Relaxed crystal structures

Rb4ZrTe4 (P42/nmc), relaxed in r2SCAN+rVV10:
{"group": "P4_2/nmc", "origin": 2, "cell": {"a": 10.276, "c": 7.755}, "sites": [["Rb", "8g", 0.25, 0.0266, 0.5847], ["Zr", "2a", 0.75, 0.25, 0.75], ["Te", "8g", 0.25, 0.529, 0.0525]]}
